Relaxed structures: Fm-3m KBr(100) on I-42d AgGaTe2(101)

4 cells of KBr(100) on 2 of AgGaTe2(101), with [001] along [010]; the film is strained by +4.1% and −3.5% in the plane and +0.3% along its normal. The learned potential PET-MAD placed the film on the substrate, for up to three pairs of terminations. DFT then relaxed up to 6 Å on each side of the interface, with the rest of the substrate held and the rest of the film rigid, and the same atoms of each slab alone.

The interface (16 Ag, 24 Br, 16 Ga, 24 K and 32 Te atoms), relaxed in r2SCAN+rVV10:
112
Lattice="6.3196 0 0 0 13.6224 0 0 0 53.76" pbc="T T F"
Te 1.66 1.263 6.662
Te 4.82 8.074 6.662
Te 1.593 5.488 7.603
Te 4.753 12.3 7.603
Ga 2.767 3.211 7.873
Ga 5.927 10.022 7.873
Ga 6.292 0.601 8.531
Ga 3.132 7.412 8.531
Te 4.864 2.736 9.294
Te 1.704 9.548 9.294
Ag 0.142 4.957 9.91
Ag 3.301 11.768 9.91
Te 1.432 0.058 10.67
Te 4.592 6.869 10.67
Ag 3.129 2.126 11.374
Ag 6.289 8.937 11.374
Te 1.58 4.276 12.188
Te 4.74 11.087 12.188
Ga 3.16 6.293 12.789
Ga 0 13.104 12.789
Te 4.852 1.551 13.489
Te 1.692 8.362 13.489
Ga 0 3.62 14.189
Ga 3.16 10.432 14.189
Te 4.74 5.638 14.789
Te 1.58 12.449 14.789
Ag 3.16 0.948 15.588
Ag 0 7.759 15.588
Te 1.468 3.017 16.288
Te 4.628 9.828 16.288
Ag 3.16 5.086 16.988
Ag 0 11.897 16.988
Te 4.74 0.396 17.787
Te 1.58 7.207 17.787
Ga 0 2.414 18.387
Ga 3.16 9.225 18.387
Te 4.852 4.483 19.087
Te 1.692 11.294 19.087
Ga 0 6.552 19.787
Ga 3.16 13.363 19.787
Te 1.58 1.758 20.388
Te 4.74 8.569 20.388
Ag 3.16 3.88 21.187
Ag 0 10.691 21.187
Te 1.468 5.949 21.887
Te 4.628 12.76 21.887
Ag 0 1.207 22.586
Ag 3.16 8.018 22.586
Te 4.757 3.355 23.384
Te 1.619 10.154 23.38
Ga 0.018 5.35 24.019
Ga 3.205 12.146 24.016
Te 1.742 0.642 24.623
Te 4.891 7.461 24.664
Ga 3.229 2.695 25.405
Ga 0.091 9.511 25.426
Te 1.615 4.719 26.03
Te 4.939 11.666 25.956
Ag 6.085 0.74 26.447
Ag 2.84 7.223 26.417
Ag 3.186 10.08 27.091
Te 4.041 1.929 27.715
Ag 6.215 3.516 27.721
Te 1.021 8.766 27.72
Br 6.126 3.948 30.524
K 5.793 0.333 30.681
K 2.929 3.782 30.686
Br 2.799 7.138 30.696
K 5.937 7.322 30.721
K 2.575 10.613 30.732
Br 2.615 0.346 30.836
Br 5.718 10.678 30.768
Br 2.776 3.808 33.941
K 5.937 3.832 33.947
K 2.682 0.38 34.016
Br 5.841 0.464 33.958
K 2.736 7.211 33.965
Br 5.896 7.212 33.968
Br 2.661 10.594 33.99
K 5.822 10.652 33.993
Br 2.71 0.414 37.243
K 5.869 0.414 37.243
K 2.71 3.82 37.243
Br 5.869 3.82 37.243
Br 2.71 7.225 37.243
K 5.869 7.225 37.243
K 2.71 10.631 37.243
Br 5.869 10.631 37.243
K 2.71 0.414 40.525
Br 5.869 0.414 40.525
Br 2.71 3.82 40.525
K 5.869 3.82 40.525
K 2.71 7.225 40.525
Br 5.869 7.225 40.525
Br 2.71 10.631 40.525
K 5.869 10.631 40.525
Br 2.717 0.414 43.798
K 5.877 0.42 43.809
K 2.717 3.825 43.809
Br 5.877 3.82 43.798
Br 2.717 7.226 43.798
K 5.877 7.231 43.809
K 2.717 10.636 43.809
Br 5.877 10.631 43.798
K 2.711 0.415 47.057
Br 5.872 0.415 47.088
Br 2.712 3.82 47.088
K 5.871 3.821 47.057
K 2.711 7.226 47.057
Br 5.872 7.226 47.088
Br 2.712 10.632 47.088
K 5.871 10.632 47.057

The strained slab of Fm-3m KBr(100) alone (24 Br and 24 K atoms), relaxed in r2SCAN+rVV10:
48
Lattice="6.3196 0 0 0 13.6224 0 0 0 30.24" pbc="T T F"
Br 2.707 0.423 6.921
K 5.864 0.413 6.949
K 2.704 3.826 6.946
Br 5.863 3.827 6.916
Br 2.7 7.23 6.918
K 5.859 7.232 6.95
Br 5.863 10.634 6.918
K 2.703 10.638 6.951
K 2.69 0.44 10.199
Br 5.847 0.423 10.209
Br 2.698 3.831 10.21
K 5.855 3.827 10.193
K 2.692 7.236 10.199
Br 5.848 7.232 10.209
Br 2.701 10.642 10.207
K 5.858 10.639 10.199
Br 2.699 0.416 13.479
K 5.859 0.416 13.479
K 2.699 3.821 13.479
Br 5.859 3.821 13.479
Br 2.699 7.227 13.479
K 5.859 7.227 13.479
K 2.699 10.633 13.479
Br 5.859 10.633 13.479
K 2.699 0.416 16.761
Br 5.859 0.416 16.761
Br 2.699 3.821 16.761
K 5.859 3.821 16.761
K 2.699 7.227 16.761
Br 5.859 7.227 16.761
Br 2.699 10.633 16.761
K 5.859 10.633 16.761
Br 2.706 0.416 20.033
K 5.866 0.422 20.045
K 2.706 3.827 20.045
Br 5.866 3.822 20.033
Br 2.706 7.227 20.033
K 5.866 7.233 20.045
K 2.706 10.638 20.045
Br 5.866 10.633 20.033
K 2.7 0.417 23.293
Br 5.861 0.417 23.324
Br 2.701 3.822 23.324
K 5.86 3.822 23.293
K 2.7 7.228 23.293
Br 5.861 7.228 23.324
Br 2.701 10.633 23.324
K 5.86 10.634 23.293

The interface (16 Ag, 24 Br, 16 Ga, 24 K and 32 Te atoms), relaxed in r2SCAN+rVV10:
112
Lattice="6.3196 0 0 0 13.6224 0 0 0 53.76" pbc="T T F"
Te 4.111 4.024 6.614
Te 0.951 10.836 6.614
Ag 6.155 2.561 7.338
Ag 2.995 9.372 7.338
Ag 5.965 5.405 8.044
Ag 2.805 12.217 8.044
Te 1.735 1.196 8.526
Te 4.894 8.007 8.526
Ga 3.245 3.361 8.975
Ga 0.085 10.172 8.975
Te 1.73 5.393 9.79
Te 4.889 12.204 9.79
Ga 0.014 0.698 10.467
Ga 3.174 7.51 10.467
Te 4.747 2.707 11.056
Te 1.588 9.518 11.056
Ag 0 4.827 11.873
Ag 3.16 11.638 11.873
Te 1.468 0.085 12.572
Te 4.628 6.896 12.572
Ag 3.16 2.155 13.272
Ag 0 8.966 13.272
Te 1.58 4.276 14.071
Te 4.74 11.087 14.071
Ga 3.16 6.293 14.672
Ga 0 13.104 14.672
Te 4.852 1.551 15.372
Te 1.692 8.362 15.372
Ga 0 3.62 16.072
Ga 3.16 10.432 16.072
Te 4.74 5.638 16.672
Te 1.58 12.449 16.672
Ag 3.16 0.948 17.471
Ag 0 7.759 17.471
Te 1.468 3.017 18.171
Te 4.628 9.828 18.171
Ag 3.16 5.086 18.871
Ag 0 11.897 18.871
Te 4.74 0.396 19.67
Te 1.58 7.207 19.67
Ga 0 2.414 20.27
Ga 3.16 9.225 20.27
Te 4.852 4.483 20.97
Te 1.692 11.294 20.97
Ga 0 6.552 21.67
Ga 3.16 13.363 21.67
Te 1.58 1.758 22.271
Te 4.74 8.569 22.271
Ag 3.144 3.911 23.109
Ag 6.308 10.711 23.098
Te 1.443 5.996 23.774
Te 4.582 12.773 23.79
Ag 0.182 1.014 24.543
Ag 3.331 7.902 24.58
Te 4.902 3.241 25.147
Te 1.681 10.093 25.197
Ga 6.29 5.403 25.884
Ga 3.12 12.234 25.919
Ga 2.77 2.812 26.494
Ga 5.954 9.605 26.672
Te 1.603 0.55 26.855
Te 4.779 7.318 26.87
Te 1.8 4.849 27.647
Te 4.697 11.491 27.831
Br 6.304 9.676 30.621
Br 6.022 2.913 30.735
K 6.171 6.297 30.731
K 6.17 13.22 30.74
K 2.873 2.986 30.838
Br 3.023 6.423 30.826
K 3.12 9.786 30.755
Br 2.997 13.234 30.77
K 6.107 2.939 34.014
Br 2.948 2.96 34.041
Br 6.156 6.348 33.997
K 6.193 9.74 33.979
Br 3.033 9.782 34.002
Br 6.152 13.146 33.993
K 2.992 13.174 34.03
K 2.995 6.368 34.05
K 2.988 2.954 37.285
Br 6.147 2.954 37.285
Br 2.988 6.36 37.285
K 6.147 6.36 37.285
K 2.988 9.766 37.285
Br 6.147 9.766 37.285
Br 2.988 13.171 37.285
K 6.147 13.171 37.285
Br 2.988 2.954 40.567
K 6.147 2.954 40.567
K 2.988 6.36 40.567
Br 6.147 6.36 40.567
Br 2.988 9.766 40.567
K 6.147 9.766 40.567
K 2.988 13.171 40.567
Br 6.147 13.171 40.567
Br 6.155 2.955 43.839
Br 2.995 6.36 43.839
Br 6.155 9.766 43.839
Br 2.995 13.172 43.839
K 2.995 2.96 43.851
K 6.155 6.366 43.851
K 2.995 9.771 43.851
K 6.155 13.177 43.851
Br 2.99 2.955 47.13
K 6.149 2.955 47.099
K 2.989 6.361 47.099
Br 6.15 6.361 47.13
Br 2.99 9.766 47.13
K 6.149 9.766 47.099
K 2.989 13.172 47.099
Br 6.15 13.172 47.13
